Relaxed surfaces of Ca3Ag4I10 (P-1)

Miller indices refer to the conventional cell with roughly a = 7.9 Å, b = 12.1 Å, c = 8.5 Å, alpha = 66.5°, beta = 63.2°, gamma = 70.9°. A slab's termination, or an adsorbate's site, needn't be the most stable one. Unless it was free, the lattice is the bulk crystal's, which may come from another functional.

A (001) slab (8 Ag, 6 Ca and 20 I atoms), relaxed in r2SCAN:
34
Lattice="7.8939 0 0 -3.9403 11.3936 0 0 0 26.0309" pbc="T T F"
I 2.822 2.28 7.52
I -1.12 9.117 7.511
I -1.358 4.659 7.583
I 2.598 6.72 7.576
I 2.589 11.384 7.56
Ag 0.093 2.316 8.025
Ag 4.048 9.06 8.036
Ca 3.953 4.543 9.384
Ca 0.011 6.849 9.363
Ca 0.021 11.39 9.356
Ag -0.085 2.348 10.951
Ag 3.874 9.066 10.964
I 1.401 0.012 11.197
I 1.374 4.699 11.21
I 5.338 6.714 11.195
I 5.062 2.259 11.253
I 1.123 9.12 11.257
I 6.669 0.009 14.774
I 2.454 2.416 14.836
I -1.475 4.43 14.821
I 2.731 6.871 14.778
I -1.503 9.117 14.834
Ag 3.918 0.063 15.066
Ag -0.016 6.782 15.08
Ca 3.839 4.587 16.647
Ca -0.113 2.28 16.668
Ca 3.831 9.133 16.675
Ag 3.745 0.07 17.995
Ag -0.195 6.813 18.006
I 1.256 4.471 18.448
I 1.019 0.012 18.519
I 5.194 2.41 18.455
I 4.97 6.85 18.51
I 1.263 9.139 18.471

A (011) slab (8 Ag, 6 Ca and 20 I atoms), relaxed in r2SCAN with the first 11 atoms held:
34
Lattice="7.8939 0 0 -0.1014 11.6697 0 0 0 29.1228" pbc="T T F"
I 2.827 0.618 13.136
Ca 3.946 3.563 13.199
I 5.33 6.384 13.24
Ag 0.084 0.89 13.408
I 1.361 4.801 14.516
I 6.406 10.529 14.607
Ag 7.803 2.743 15.701
Ca 3.947 0 16.017
I 2.728 8.733 15.963
I 5.064 2.937 16.07
Ag -0.01 8.927 16.333
I 2.327 7.577 7.218
I 1.362 11.534 8.788
I 6.539 6.074 8.955
Ca 0.078 8.849 9.037
Ag 3.305 9.521 8.969
Ag 3.759 6.351 9.267
I 2.553 4.095 10.414
I 5.545 10.251 10.356
Ag 4.073 8.193 11.517
I 6.506 2.516 11.69
Ca -0.009 5.306 11.736
I 1.283 8.202 11.823
I 1.373 1.116 17.434
I 6.382 6.848 17.417
Ag 7.711 10.744 18.632
I 2.452 5.28 18.722
Ca 3.841 8.127 18.846
I 4.971 11.053 18.894
Ca 7.746 6.307 20.121
Ag 4.66 4.92 20.286
I 1.264 9.101 20.379
I 6.89 3.438 20.62
I 5.239 7.473 21.567

A (101) slab (8 Ag, 6 Ca and 20 I atoms), relaxed in r2SCAN:
34
Lattice="8.6258 0 0 1.1383 12.0019 0 0 0 27.4858" pbc="T T F"
I 5.529 2.178 7.776
I 1.483 0.371 8.085
Ag 5.425 11.813 8.228
I 1.477 8.176 9.277
Ca 3.06 2.698 9.452
Ag 4.14 7.456 9.533
I 5.97 9.486 9.548
I 8.969 4.074 10.234
Ca 3.074 10.561 10.581
I 4.532 5.075 10.847
I 8.982 11.752 11.644
Ca 1.792 6.342 11.845
I 3.564 0.91 11.927
Ag 8.019 2.455 12.297
I 7.711 7.395 13.03
I 3.42 8.712 13.132
Ag 7.947 10.12 13.618
Ag 1.817 1.882 13.868
I 6.344 3.29 14.354
I 2.053 4.606 14.456
Ag 1.746 9.546 15.189
Ca 7.972 5.66 15.641
I 6.2 11.091 15.558
I 0.782 0.25 15.842
I 5.232 6.927 16.638
Ca 6.69 1.441 16.905
I 0.795 7.928 17.251
I 3.794 2.516 17.937
Ag 5.624 4.546 17.953
Ca 6.704 9.304 18.034
I 8.287 3.825 18.209
Ag 4.339 0.189 19.257
I 8.281 11.631 19.401
I 4.235 9.824 19.71
